Relaxed structures from a DFT study of the CsCl-type NiAl(110) / about 10 Å of melt-quenched Ti3SiN4 / CsCl-type NiAl(110) junction

They can include metastable forms and reference structures, such as a clean host or a free molecule. Learned potentials proposed many of the starting structures, and made any amorphous part.

One of the parted halves (Al40Ni39), relaxed in r2SCAN with the first 32 atoms held:
79
Lattice="9.9204 0 0 3.3068 9.353 0 0 0 42" pbc="T T F"
Ni 1.572 0.906 32.895
Al 4.052 0.906 32.895
Ni 6.532 0.906 32.895
Al 9.013 0.906 32.895
Al 2.399 3.245 32.895
Ni 4.879 3.245 32.895
Al 7.359 3.245 32.895
Ni 9.839 3.245 32.895
Ni 3.226 5.583 32.895
Al 5.706 5.583 32.895
Ni 8.186 5.583 32.895
Al 10.666 5.583 32.895
Al 4.052 7.921 32.895
Ni 6.532 7.921 32.895
Al 9.013 7.921 32.895
Ni 11.493 7.921 32.895
Al 0.746 2.075 34.92
Ni 3.226 2.075 34.92
Al 5.706 2.075 34.92
Ni 8.186 2.075 34.92
Ni 1.572 4.414 34.92
Al 4.052 4.414 34.92
Ni 6.532 4.414 34.92
Al 9.013 4.414 34.92
Al 2.399 6.752 34.92
Ni 4.879 6.752 34.92
Al 7.359 6.752 34.92
Ni 9.839 6.752 34.92
Ni 3.226 9.09 34.92
Al 5.706 9.09 34.92
Ni 8.186 9.09 34.92
Al 10.666 9.09 34.92
Al 0.735 2.037 26.746
Al 5.713 2.111 26.746
Al 4.087 4.409 26.743
Al 5.668 9.092 26.743
Al 9.057 4.39 26.807
Al 2.406 6.698 26.805
Al 7.348 6.803 26.805
Al 10.619 9.112 26.807
Ni 3.224 2.074 26.945
Ni 8.184 2.075 26.935
Ni 6.596 4.459 26.925
Ni 4.877 6.75 26.935
Ni 13.079 9.042 26.925
Ni 1.64 4.313 26.953
Ni 8.115 9.188 26.953
Al 10.647 5.604 28.749
Al 9.028 7.897 28.749
Al 9.007 0.91 28.847
Al 7.362 3.239 28.847
Al 5.7 5.589 28.848
Al 4.054 7.912 28.848
Ni 1.56 0.894 28.877
Al 4.039 0.924 28.879
Ni 6.513 0.905 28.887
Al 2.409 3.224 28.879
Ni 9.855 3.243 28.887
Ni 4.888 3.253 28.878
Ni 3.217 5.563 28.886
Ni 8.176 5.578 28.878
Ni 6.538 7.938 28.886
Ni 11.499 7.924 28.878
Ni 9.838 6.751 30.812
Al 0.746 2.075 30.886
Ni 3.225 2.075 30.899
Al 5.704 2.075 30.886
Ni 8.185 2.075 30.875
Al 4.051 4.413 30.886
Ni 6.53 4.413 30.87
Al 9.013 4.415 30.878
Ni 11.482 4.426 30.858
Al 2.396 6.75 30.878
Ni 4.878 6.751 30.877
Al 7.36 6.752 30.878
Ni 3.227 9.089 30.87
Al 5.706 9.09 30.886
Ni 8.195 9.076 30.857
Al 10.664 9.087 30.878

One of the parted halves (Al40Ni40Si), relaxed in r2SCAN with the first 32 atoms held:
81
Lattice="9.9204 0 0 3.3068 9.353 0 0 0 42" pbc="T T F"
Ni 1.653 1.169 6.5
Al 4.133 1.169 6.5
Ni 6.614 1.169 6.5
Al 9.094 1.169 6.5
Al 2.48 3.507 6.5
Ni 4.96 3.507 6.5
Al 7.44 3.507 6.5
Ni 9.92 3.507 6.5
Ni 3.307 5.846 6.5
Al 5.787 5.846 6.5
Ni 8.267 5.846 6.5
Al 10.747 5.846 6.5
Al 4.133 8.184 6.5
Ni 6.614 8.184 6.5
Al 9.094 8.184 6.5
Ni 11.574 8.184 6.5
Ni 0 0 8.525
Al 2.48 0 8.525
Ni 4.96 0 8.525
Al 7.44 0 8.525
Al 0.827 2.338 8.525
Ni 3.307 2.338 8.525
Al 5.787 2.338 8.525
Ni 8.267 2.338 8.525
Ni 1.653 4.676 8.525
Al 4.133 4.676 8.525
Ni 6.614 4.676 8.525
Al 9.094 4.676 8.525
Al 2.48 7.015 8.525
Ni 4.96 7.015 8.525
Al 7.44 7.015 8.525
Ni 9.92 7.015 8.525
Ni 1.662 1.173 10.536
Al 4.14 1.174 10.543
Al 9.094 1.163 10.541
Al 2.479 3.513 10.541
Al 7.433 3.503 10.543
Ni 9.911 3.503 10.536
Al 5.78 5.848 10.541
Ni 8.259 5.837 10.535
Al 10.743 5.842 10.548
Al 4.137 8.187 10.548
Ni 6.621 8.191 10.535
Al 9.1 8.181 10.541
Ni 6.617 1.164 10.558
Ni 4.956 3.512 10.558
Ni 3.298 5.857 10.566
Ni 11.582 8.172 10.566
Ni 3.308 2.343 12.55
Ni 8.265 2.332 12.549
Al 2.484 0.002 12.561
Al 0.826 2.338 12.556
Al 5.786 2.338 12.578
Al 4.13 4.679 12.578
Ni 6.606 4.678 12.55
Al 9.089 4.674 12.561
Ni 11.571 4.678 12.552
Al 2.48 7.015 12.628
Ni 4.96 7.016 12.553
Al 7.44 7.014 12.555
Ni 9.92 7.013 12.553
Al 10.75 9.35 12.578
Ni 3.309 9.351 12.552
Ni 8.274 9.351 12.551
Ni 1.659 1.185 14.469
Ni 6.611 1.171 14.489
Ni 4.962 3.505 14.489
Ni 9.913 3.491 14.469
Ni 8.249 5.845 14.469
Ni 6.631 8.183 14.469
Ni 3.328 5.815 14.612
Ni 11.552 8.214 14.612
Al 4.135 1.17 14.667
Al 9.105 1.176 14.668
Al 2.468 3.5 14.668
Al 7.438 3.506 14.666
Al 10.692 5.808 14.659
Al 5.797 5.854 14.672
Al 4.188 8.221 14.659
Al 9.083 8.174 14.672
Si 2.48 7.014 16.309

One of the parted halves (Al40N40Ni40Si9Ti30), relaxed in r2SCAN with the first 32 atoms held:
159
Lattice="9.9204 0 0 3.3068 9.353 0 0 0 42" pbc="T T F"
Ni 2.313 1.245 32.771
Al 4.793 1.245 32.771
Ni 7.273 1.245 32.771
Al 9.753 1.245 32.771
Al 3.14 3.583 32.771
Ni 5.62 3.583 32.771
Al 8.1 3.583 32.771
Ni 10.58 3.583 32.771
Ni 3.966 5.922 32.771
Al 6.446 5.922 32.771
Ni 8.927 5.922 32.771
Al 11.407 5.922 32.771
Al 4.793 8.26 32.771
Ni 7.273 8.26 32.771
Al 9.753 8.26 32.771
Ni 12.233 8.26 32.771
Ni 0.66 0.076 34.796
Al 3.14 0.076 34.796
Ni 5.62 0.076 34.796
Al 8.1 0.076 34.796
Al 1.486 2.414 34.796
Ni 3.966 2.414 34.796
Al 6.446 2.414 34.796
Ni 8.927 2.414 34.796
Ni 2.313 4.753 34.796
Al 4.793 4.753 34.796
Ni 7.273 4.753 34.796
Al 9.753 4.753 34.796
Al 3.14 7.091 34.796
Ni 5.62 7.091 34.796
Al 8.1 7.091 34.796
Ni 10.58 7.091 34.796
Si 4.418 4.539 16.105
N 8.031 6.742 16.086
N 10.592 4.831 16.293
N 7.715 3.476 16.378
N 5.258 8.542 16.445
Ti 6.081 2.796 16.761
Ti 7.168 5.312 17.004
Ti 7.181 8.213 16.973
Ti 9.772 6.5 17.074
Ti 9.522 3.663 17.224
Ti 4.709 6.971 17.339
Ti 2.244 4.847 17.415
Ti 7.387 0.354 17.51
N 3.955 3.45 17.621
N 11.7 6.781 17.75
N 9.241 8.404 17.711
Ti 1.202 0.404 17.802
N 9.143 0.893 18.215
N 8.892 5.222 18.22
N 1.219 3.008 18.306
N 6.454 6.858 18.283
N 6.288 1.578 18.375
N 3.211 0.402 18.54
N 6.34 4.276 18.707
N 4.147 8.162 18.801
Ti 2.959 2.287 18.997
Si 4.66 4.314 19.007
N 3.624 5.617 19.056
Si 2.773 7.108 19.121
Ti 8.592 9.104 19.342
Si 6.491 2.773 19.59
Ti 7.725 6.04 19.647
Ti 5.927 8.21 19.712
Ti 8.551 0.574 20.073
Ti 10.276 2.998 20.193
N 4.835 2.997 20.311
N 7.98 2.804 20.446
N 8.963 7.29 20.497
N 12.089 7.923 20.468
N 6.685 0.465 20.639
N 2.089 2.687 20.769
N 7.04 9.321 21.247
N 7.031 5.356 21.503
Ti 10.358 8.062 21.569
N 9.702 4.3 21.69
Si 8.016 3.895 21.79
Ti 5.24 1.022 21.87
Ti 3.461 3.45 21.858
N 5.387 7.529 21.881
N 3.831 5.393 21.978
Si 10.227 1.154 22.082
Ti 7.727 7.568 22.077
Si 5.489 5.806 22.192
Ti 3.166 7.518 22.287
Si 5.597 9.238 22.308
N 12.227 9.347 22.68
N 11.267 6.646 22.846
Si 10.691 5.045 22.879
N 9.334 8.914 23.1
N 4.335 2.091 23.238
N 7.57 3.209 23.36
N 1.968 3.894 23.355
Ti 7.643 1.1 23.684
N 5.62 5.411 23.896
N 2.531 0.073 24.047
Ti 3.463 5.355 24.07
Ti 9.698 2.983 24.162
Ti 5.472 3.32 24.285
N 9.618 5.095 24.298
N 7.737 7.249 24.321
Ti 9.773 7.191 24.283
N 3.67 7.397 24.333
Ti 4.611 0.087 24.418
Ti 2.706 2.37 24.391
Ti 0.461 0.085 24.508
Ti 7.601 5.204 24.491
Ti 5.713 7.344 24.716
N 8.861 1.393 25.126
N 3.842 3.869 25.395
Al 9.829 4.925 26.348
Al 3.117 7.139 26.296
Ni 5.732 0.147 26.616
Al 8.226 0.183 26.581
Ni 4.035 2.313 26.614
Ni 2.389 4.657 26.58
Al 8.05 7.215 26.57
Al 1.374 2.276 26.707
Al 6.47 2.462 26.711
Ni 8.869 2.648 26.667
Ni 10.551 7.289 26.657
Al 3.128 0.089 26.803
Al 4.869 4.817 26.765
Ni 7.262 4.819 26.766
Ni 5.638 7.088 26.993
Ni 4.08 9.226 26.98
Ni 7.306 1.256 28.633
Ni 10.569 3.673 28.553
Al 11.43 5.944 28.568
Ni 8.965 5.959 28.593
Al 4.808 1.238 28.709
Al 9.741 1.296 28.714
Al 3.129 3.573 28.685
Ni 5.606 3.587 28.727
Al 8.111 3.613 28.75
Ni 3.952 5.954 28.701
Al 9.758 8.297 28.704
Ni 12.244 8.25 28.663
Ni 2.306 1.231 28.785
Ni 7.291 8.22 28.793
Al 6.492 5.887 28.851
Al 4.815 8.24 28.926
Ni 5.607 0.048 30.742
Al 8.088 0.077 30.719
Ni 3.939 2.415 30.729
Al 6.431 2.387 30.735
Al 1.462 2.462 30.722
Al 4.77 4.742 30.748
Ni 2.307 4.791 30.699
Al 9.759 4.762 30.69
Al 3.131 7.101 30.749
Ni 10.605 7.088 30.701
Ni 0.621 0.124 30.789
Al 3.144 0.079 30.782
Ni 8.899 2.413 30.769
Ni 7.269 4.706 30.811
Ni 5.638 7.055 30.829
Al 8.136 7.058 30.754

One of the parted halves (Al40N40Ni40Si9Ti30, net moment 0.4 μB), relaxed in r2SCAN with the first 32 atoms held:
159
Lattice="9.9204 0 0 3.3068 9.353 0 0 0 42" pbc="T T F"
Ni 2.313 1.245 32.771
Al 4.793 1.245 32.771
Ni 7.273 1.245 32.771
Al 9.753 1.245 32.771
Al 3.14 3.583 32.771
Ni 5.62 3.583 32.771
Al 8.1 3.583 32.771
Ni 10.58 3.583 32.771
Ni 3.966 5.922 32.771
Al 6.446 5.922 32.771
Ni 8.927 5.922 32.771
Al 11.407 5.922 32.771
Al 4.793 8.26 32.771
Ni 7.273 8.26 32.771
Al 9.753 8.26 32.771
Ni 12.233 8.26 32.771
Ni 0.66 0.076 34.796
Al 3.14 0.076 34.796
Ni 5.62 0.076 34.796
Al 8.1 0.076 34.796
Al 1.486 2.414 34.796
Ni 3.966 2.414 34.796
Al 6.446 2.414 34.796
Ni 8.927 2.414 34.796
Ni 2.313 4.753 34.796
Al 4.793 4.753 34.796
Ni 7.273 4.753 34.796
Al 9.753 4.753 34.796
Al 3.14 7.091 34.796
Ni 5.62 7.091 34.796
Al 8.1 7.091 34.796
Ni 10.58 7.091 34.796
Si 4.403 4.542 16.09
N 8.046 6.742 16.084
N 10.603 4.836 16.289
N 7.724 3.47 16.391
N 5.269 8.538 16.451
Ti 6.071 2.817 16.807
Ti 7.19 5.319 16.999
Ti 7.183 8.213 16.984
Ti 9.786 6.503 17.067
Ti 9.534 3.668 17.221
Ti 4.72 6.966 17.344
Ti 2.256 4.849 17.411
Ti 7.434 0.323 17.521
N 3.961 3.449 17.615
N 11.722 6.795 17.738
N 9.257 8.396 17.713
Ti 1.223 0.399 17.813
N 9.167 0.874 18.236
N 8.904 5.224 18.218
N 1.226 3.009 18.303
N 6.464 6.848 18.285
N 6.305 1.564 18.369
N 3.238 0.392 18.535
N 6.341 4.254 18.687
N 4.165 8.154 18.812
Ti 2.966 2.281 19.002
Si 4.664 4.308 19.007
N 3.63 5.612 19.058
Si 2.785 7.107 19.121
Ti 8.61 9.116 19.329
Si 6.5 2.758 19.589
Ti 7.744 6.043 19.65
Ti 5.943 8.203 19.716
Ti 8.56 0.57 20.092
Ti 10.281 2.996 20.189
N 4.842 2.989 20.309
N 7.99 2.807 20.442
N 8.969 7.295 20.498
N 12.089 7.917 20.467
N 6.69 0.475 20.649
N 2.095 2.686 20.768
N 7.042 9.32 21.251
N 7.035 5.355 21.497
Ti 10.362 8.062 21.573
N 9.709 4.302 21.685
Si 8.023 3.897 21.786
Ti 5.241 1.022 21.873
Ti 3.466 3.449 21.859
N 5.392 7.529 21.881
N 3.837 5.392 21.977
Si 10.236 1.159 22.085
Ti 7.734 7.57 22.083
Si 5.494 5.806 22.191
Ti 3.173 7.523 22.285
Si 5.6 9.237 22.311
N 12.228 9.351 22.671
N 11.271 6.647 22.847
Si 10.695 5.045 22.877
N 9.339 8.915 23.105
N 4.34 2.092 23.241
N 7.575 3.21 23.357
N 1.973 3.895 23.353
Ti 7.646 1.102 23.679
N 5.625 5.412 23.894
N 2.536 0.072 24.05
Ti 3.466 5.357 24.068
Ti 9.702 2.982 24.165
Ti 5.476 3.322 24.285
N 9.622 5.095 24.296
N 7.741 7.249 24.325
Ti 9.779 7.189 24.286
N 3.673 7.399 24.333
Ti 4.615 0.088 24.421
Ti 2.71 2.371 24.392
Ti 0.465 0.085 24.507
Ti 7.605 5.205 24.49
Ti 5.716 7.344 24.716
N 8.861 1.39 25.124
N 3.845 3.87 25.394
Al 9.831 4.923 26.349
Al 3.118 7.139 26.296
Ni 5.731 0.146 26.622
Al 8.226 0.182 26.58
Ni 4.037 2.314 26.615
Ni 2.39 4.658 26.579
Al 8.051 7.214 26.569
Al 1.376 2.277 26.707
Al 6.471 2.461 26.71
Ni 8.87 2.646 26.667
Ni 10.553 7.287 26.659
Al 3.127 0.09 26.804
Al 4.87 4.818 26.765
Ni 7.264 4.817 26.766
Ni 5.639 7.089 26.993
Ni 4.08 9.227 26.981
Ni 7.307 1.255 28.633
Ni 10.57 3.673 28.554
Al 11.432 5.943 28.569
Ni 8.966 5.959 28.593
Al 4.808 1.239 28.71
Al 9.741 1.295 28.714
Al 3.129 3.573 28.685
Ni 5.606 3.587 28.727
Al 8.111 3.612 28.75
Ni 3.953 5.954 28.701
Al 9.759 8.296 28.706
Ni 12.245 8.25 28.664
Ni 2.305 1.232 28.785
Ni 7.292 8.22 28.792
Al 6.494 5.886 28.85
Al 4.816 8.24 28.926
Ni 5.607 0.048 30.743
Al 8.088 0.077 30.72
Ni 3.939 2.415 30.729
Al 6.431 2.387 30.735
Al 1.462 2.462 30.723
Al 4.77 4.742 30.748
Ni 2.307 4.791 30.7
Al 9.759 4.762 30.69
Al 3.132 7.1 30.749
Ni 10.605 7.088 30.702
Ni 0.622 0.124 30.789
Al 3.144 0.078 30.782
Ni 8.899 2.413 30.769
Ni 7.269 4.706 30.811
Ni 5.638 7.055 30.829
Al 8.136 7.058 30.753

One of the parted halves (Al40Ni40Si), relaxed in r2SCAN with the first 32 atoms held:
81
Lattice="9.9204 0 0 3.3068 9.353 0 0 0 42" pbc="T T F"
Ni 1.653 1.169 6.5
Al 4.133 1.169 6.5
Ni 6.614 1.169 6.5
Al 9.094 1.169 6.5
Al 2.48 3.507 6.5
Ni 4.96 3.507 6.5
Al 7.44 3.507 6.5
Ni 9.92 3.507 6.5
Ni 3.307 5.846 6.5
Al 5.787 5.846 6.5
Ni 8.267 5.846 6.5
Al 10.747 5.846 6.5
Al 4.133 8.184 6.5
Ni 6.614 8.184 6.5
Al 9.094 8.184 6.5
Ni 11.574 8.184 6.5
Ni 0 0 8.525
Al 2.48 0 8.525
Ni 4.96 0 8.525
Al 7.44 0 8.525
Al 0.827 2.338 8.525
Ni 3.307 2.338 8.525
Al 5.787 2.338 8.525
Ni 8.267 2.338 8.525
Ni 1.653 4.676 8.525
Al 4.133 4.676 8.525
Ni 6.614 4.676 8.525
Al 9.094 4.676 8.525
Al 2.48 7.015 8.525
Ni 4.96 7.015 8.525
Al 7.44 7.015 8.525
Ni 9.92 7.015 8.525
Ni 1.662 1.178 10.536
Al 4.141 1.168 10.541
Al 9.098 1.173 10.548
Al 2.488 3.513 10.543
Al 7.442 3.502 10.541
Ni 9.931 3.512 10.536
Al 5.781 5.842 10.543
Ni 8.259 5.842 10.536
Al 10.748 5.853 10.541
Al 4.128 8.187 10.541
Ni 6.606 8.177 10.536
Al 9.091 8.182 10.548
Ni 6.623 1.159 10.566
Ni 4.965 3.503 10.558
Ni 3.304 5.851 10.558
Ni 11.567 8.195 10.566
Ni 1.657 4.685 12.55
Ni 6.614 4.672 12.549
Ni 0.001 0.004 12.553
Al 2.482 0.002 12.556
Ni 4.963 -0.001 12.552
Al 7.442 0.002 12.628
Al 0.833 2.343 12.561
Ni 3.317 2.338 12.551
Al 5.792 2.337 12.579
Ni 8.271 2.338 12.552
Al 4.136 4.678 12.579
Al 9.096 4.678 12.556
Ni 4.956 7.018 12.551
Al 7.439 7.013 12.562
Ni 9.921 7.018 12.552
Al 12.4 7.019 12.579
Ni 1.674 1.172 14.47
Ni 4.962 3.511 14.489
Ni 9.93 3.527 14.47
Ni 3.312 5.847 14.49
Ni 8.264 5.831 14.47
Ni 6.6 8.186 14.47
Ni 6.596 1.201 14.614
Ni 11.598 8.157 14.614
Al 4.126 1.162 14.672
Al 9.152 1.21 14.658
Al 2.485 3.512 14.666
Al 7.455 3.516 14.669
Al 5.788 5.846 14.666
Al 10.739 5.842 14.669
Al 9.042 8.149 14.657
Al 4.147 8.196 14.672
Si 7.443 0.003 16.31

One of the parted halves (Al40N40Ni40Si9Ti30), relaxed in r2SCAN with the first 32 atoms held:
159
Lattice="9.9204 0 0 3.3068 9.353 0 0 0 42" pbc="T T F"
Ni 2.217 0.105 32.823
Al 4.697 0.105 32.823
Ni 7.177 0.105 32.823
Al 9.657 0.105 32.823
Al 3.044 2.443 32.823
Ni 5.524 2.443 32.823
Al 8.004 2.443 32.823
Ni 10.484 2.443 32.823
Ni 3.87 4.782 32.823
Al 6.35 4.782 32.823
Ni 8.83 4.782 32.823
Al 11.311 4.782 32.823
Al 4.697 7.12 32.823
Ni 7.177 7.12 32.823
Al 9.657 7.12 32.823
Ni 12.137 7.12 32.823
Al 1.39 1.274 34.848
Ni 3.87 1.274 34.848
Al 6.35 1.274 34.848
Ni 8.83 1.274 34.848
Ni 2.217 3.612 34.848
Al 4.697 3.612 34.848
Ni 7.177 3.612 34.848
Al 9.657 3.612 34.848
Al 3.044 5.951 34.848
Ni 5.524 5.951 34.848
Al 8.004 5.951 34.848
Ni 10.484 5.951 34.848
Ni 3.87 8.289 34.848
Al 6.35 8.289 34.848
Ni 8.83 8.289 34.848
Al 11.311 8.289 34.848
N 6.619 8.274 15.702
Ti 5.172 9.044 16.477
N 3.579 8.013 16.598
Ti 3.268 6.183 16.819
N 11.407 5.379 16.911
Si 3.843 2.265 17.099
Ti 8.716 2.012 17.16
Ti 5.797 4.293 17.154
Ti 7.37 7.632 17.229
Ti 1.514 3.415 17.342
N 6.943 2.875 17.439
Ti 9.468 5.452 17.429
N 0.713 1.379 17.548
N 7.208 5.668 17.713
N 7.887 0.566 18.023
N 9.477 3.662 17.997
Ti 6.031 1.173 18.154
Ti 12.87 8.922 18.232
N 6.003 8.415 18.333
N 8.836 8.483 18.266
N 4.233 5.426 18.381
Ti 2.197 0.849 18.906
Si 3.823 3.786 18.901
Ti 7.727 3.945 19.031
N 9.842 5.973 19.141
Ti 11.862 5.978 19.06
N 2.037 3.801 19.25
Ti 5.878 6.306 19.257
Si 9.841 7.655 19.383
N 11.516 7.971 19.444
Ti 10.189 2.514 19.533
N 0.428 0.352 20.039
Ti 7.486 8.695 19.985
Ti 7.977 0.839 20.119
N 5.901 1.116 20.125
N 6.731 4.937 20.497
N 8.421 2.692 20.613
N 4.277 3.564 20.588
N 3.192 0.996 20.693
N 6.249 7.492 20.86
Si 4.629 1.92 20.954
N 9.119 7.766 20.99
Ti 3.001 8.077 21.042
N 2.337 5.987 21.114
Ti 2.394 4.082 21.276
Ti 7.898 6.218 21.423
N 10.87 2.721 21.471
Ti 1.518 0.877 21.763
N 11.385 9.079 21.818
Si 9.327 3.288 21.996
Ti 5.719 4.245 22.014
N 9.443 5.04 21.99
Ti 10.617 6.573 22.127
Ti 6.184 0.051 22.359
N 5.251 2.206 22.537
Ti 5.715 7.412 22.73
N 3.984 8.571 22.759
N 4.77 5.671 22.896
N 7.444 6.396 23.247
N 7.497 9.323 23.205
N 2.709 3.853 23.378
Ti 11.939 8.556 23.641
N 6.848 3.894 23.676
N 1.705 1.524 23.817
N 12.06 6.568 23.808
N 9.955 7.961 23.783
Ti 3.701 1.69 23.934
Si 6.425 2.227 23.943
Ti 8.708 4.705 23.938
Si 3.386 5.354 23.883
Si 1.374 3.186 24.397
Ti 7.966 7.96 24.394
Ti 4.551 9.138 24.58
Ti 6.08 5.584 24.663
Si 10.519 6.508 24.724
N 5.87 7.689 24.784
N 5.172 2.172 25.259
N 12.627 9.022 25.434
N 4.172 5.228 25.455
Al 4.618 3.573 26.511
Ni 3.868 1.152 26.575
Al 6.347 1.29 26.632
Al 9.645 3.611 26.634
Ni 8.884 1.273 26.706
Ni 2.104 3.538 26.711
Al 8.021 5.942 26.69
Al 6.264 8.172 26.653
Al 11.257 8.312 26.696
Ni 7.23 3.661 26.786
Al 3.032 5.928 26.844
Ni 10.505 5.994 26.828
Al 1.468 1.317 26.899
Ni 8.775 8.301 26.867
Ni 5.53 5.774 27.037
Ni 3.783 8.444 26.962
Ni 7.122 0.128 28.705
Al 3.074 2.416 28.72
Ni 5.53 2.439 28.676
Al 8.01 2.453 28.725
Ni 2.187 0.054 28.811
Al 4.645 0.126 28.753
Ni 10.463 2.461 28.793
Ni 3.904 4.692 28.78
Al 6.423 4.713 28.847
Ni 8.911 4.817 28.752
Al 11.35 4.763 28.768
Al 4.65 7.108 28.815
Ni 7.139 7.103 28.758
Al 9.629 7.139 28.804
Ni 12.097 7.187 28.76
Al 9.602 0.16 28.869
Al 1.386 1.275 30.806
Ni 3.859 1.26 30.79
Al 6.338 1.281 30.77
Ni 8.812 1.319 30.814
Ni 2.254 3.602 30.774
Al 4.715 3.581 30.8
Ni 7.2 3.599 30.837
Al 9.675 3.632 30.801
Al 3.042 5.942 30.786
Ni 5.53 5.93 30.812
Al 8.015 5.951 30.802
Ni 10.495 5.967 30.78
Ni 3.847 8.275 30.839
Al 6.339 8.273 30.808
Ni 8.806 8.306 30.801
Al 11.288 8.314 30.803

One of the parted halves (Al40N40Ni40Si9Ti30, net moment 0.7 μB), relaxed in r2SCAN with the first 32 atoms held:
159
Lattice="9.9204 0 0 3.3068 9.353 0 0 0 42" pbc="T T F"
Ni 2.217 0.105 32.823
Al 4.697 0.105 32.823
Ni 7.177 0.105 32.823
Al 9.657 0.105 32.823
Al 3.044 2.443 32.823
Ni 5.524 2.443 32.823
Al 8.004 2.443 32.823
Ni 10.484 2.443 32.823
Ni 3.87 4.782 32.823
Al 6.35 4.782 32.823
Ni 8.83 4.782 32.823
Al 11.311 4.782 32.823
Al 4.697 7.12 32.823
Ni 7.177 7.12 32.823
Al 9.657 7.12 32.823
Ni 12.137 7.12 32.823
Al 1.39 1.274 34.848
Ni 3.87 1.274 34.848
Al 6.35 1.274 34.848
Ni 8.83 1.274 34.848
Ni 2.217 3.612 34.848
Al 4.697 3.612 34.848
Ni 7.177 3.612 34.848
Al 9.657 3.612 34.848
Al 3.044 5.951 34.848
Ni 5.524 5.951 34.848
Al 8.004 5.951 34.848
Ni 10.484 5.951 34.848
Ni 3.87 8.289 34.848
Al 6.35 8.289 34.848
Ni 8.83 8.289 34.848
Al 11.311 8.289 34.848
N 6.614 8.286 15.702
Ti 5.171 9.028 16.491
N 3.577 7.972 16.639
Ti 3.335 6.123 16.73
N 11.457 5.384 16.896
Ti 8.704 2.054 17.138
Si 3.865 2.241 17.117
Ti 5.746 4.377 17.189
Ti 7.385 7.637 17.224
Ti 1.522 3.387 17.323
Ti 9.524 5.475 17.399
N 0.692 1.383 17.515
N 6.927 2.942 17.715
N 7.228 5.697 17.717
N 7.897 0.61 18.049
N 9.505 3.671 17.963
Ti 6.019 1.171 18.213
Ti 12.872 8.961 18.231
N 6.021 8.419 18.344
N 8.859 8.476 18.259
N 4.231 5.405 18.414
Ti 2.22 0.875 18.89
Si 3.789 3.768 18.907
Ti 7.814 4.051 19.046
N 9.865 5.946 19.127
Ti 11.93 5.968 19.055
N 2.031 3.789 19.249
Ti 5.853 6.391 19.279
Si 9.856 7.629 19.37
N 11.537 7.941 19.397
Ti 10.214 2.528 19.528
N 0.407 0.379 20.04
Ti 7.498 8.704 19.979
Ti 7.995 0.823 20.153
N 5.886 1.065 20.173
N 6.712 4.964 20.487
N 8.421 2.698 20.571
N 4.282 3.552 20.58
N 3.182 0.995 20.701
N 6.238 7.523 20.878
Si 4.619 1.912 20.968
N 9.128 7.746 20.978
Ti 3.02 8.062 21.035
N 2.324 5.975 21.117
Ti 2.393 4.07 21.282
Ti 7.884 6.232 21.425
N 10.866 2.73 21.471
Ti 1.511 0.875 21.764
N 11.381 9.027 21.803
Si 9.314 3.287 21.978
Ti 5.712 4.254 22.005
N 9.419 5.039 21.977
Ti 10.612 6.567 22.127
Ti 6.182 0.044 22.342
N 5.243 2.219 22.543
Ti 5.712 7.421 22.744
N 3.979 8.571 22.758
N 4.767 5.677 22.894
N 7.507 9.332 23.207
N 7.444 6.406 23.255
N 2.717 3.848 23.381
Ti 11.94 8.541 23.639
N 6.843 3.901 23.667
N 1.702 1.526 23.813
N 12.061 6.56 23.811
N 9.955 7.952 23.785
Ti 3.7 1.699 23.939
Si 6.425 2.231 23.934
Ti 8.707 4.697 23.927
Si 3.389 5.35 23.885
Si 1.372 3.187 24.395
Ti 7.972 7.97 24.396
Ti 4.542 9.144 24.582
Ti 6.083 5.586 24.661
Si 10.517 6.496 24.721
N 5.868 7.7 24.789
N 5.179 2.173 25.259
N 12.62 9.016 25.433
N 4.176 5.228 25.457
Al 4.624 3.574 26.512
Ni 3.87 1.156 26.577
Al 6.349 1.29 26.632
Al 9.648 3.61 26.632
Ni 8.885 1.272 26.704
Ni 2.108 3.538 26.71
Al 8.022 5.942 26.69
Al 6.263 8.176 26.653
Al 11.254 8.31 26.695
Ni 7.233 3.661 26.787
Al 3.033 5.928 26.844
Ni 10.506 5.992 26.828
Al 1.47 1.318 26.898
Ni 8.774 8.303 26.868
Ni 5.533 5.775 27.037
Ni 3.78 8.445 26.963
Ni 7.122 0.128 28.705
Al 3.075 2.416 28.721
Ni 5.531 2.439 28.677
Al 8.011 2.453 28.725
Ni 2.185 0.055 28.812
Al 4.644 0.127 28.754
Ni 10.465 2.46 28.794
Ni 3.905 4.692 28.78
Al 6.424 4.713 28.847
Ni 8.913 4.815 28.751
Al 11.351 4.763 28.768
Al 4.65 7.108 28.815
Ni 7.139 7.104 28.757
Al 9.629 7.138 28.804
Ni 12.096 7.187 28.759
Al 9.601 0.161 28.869
Al 1.386 1.275 30.807
Ni 3.859 1.26 30.791
Al 6.338 1.281 30.77
Ni 8.812 1.319 30.815
Ni 2.254 3.602 30.774
Al 4.716 3.582 30.8
Ni 7.201 3.599 30.836
Al 9.675 3.632 30.801
Al 3.042 5.942 30.786
Ni 5.531 5.931 30.811
Al 8.015 5.951 30.802
Ni 10.496 5.967 30.78
Ni 3.847 8.275 30.839
Al 6.338 8.273 30.808
Ni 8.805 8.306 30.801
Al 11.288 8.314 30.803
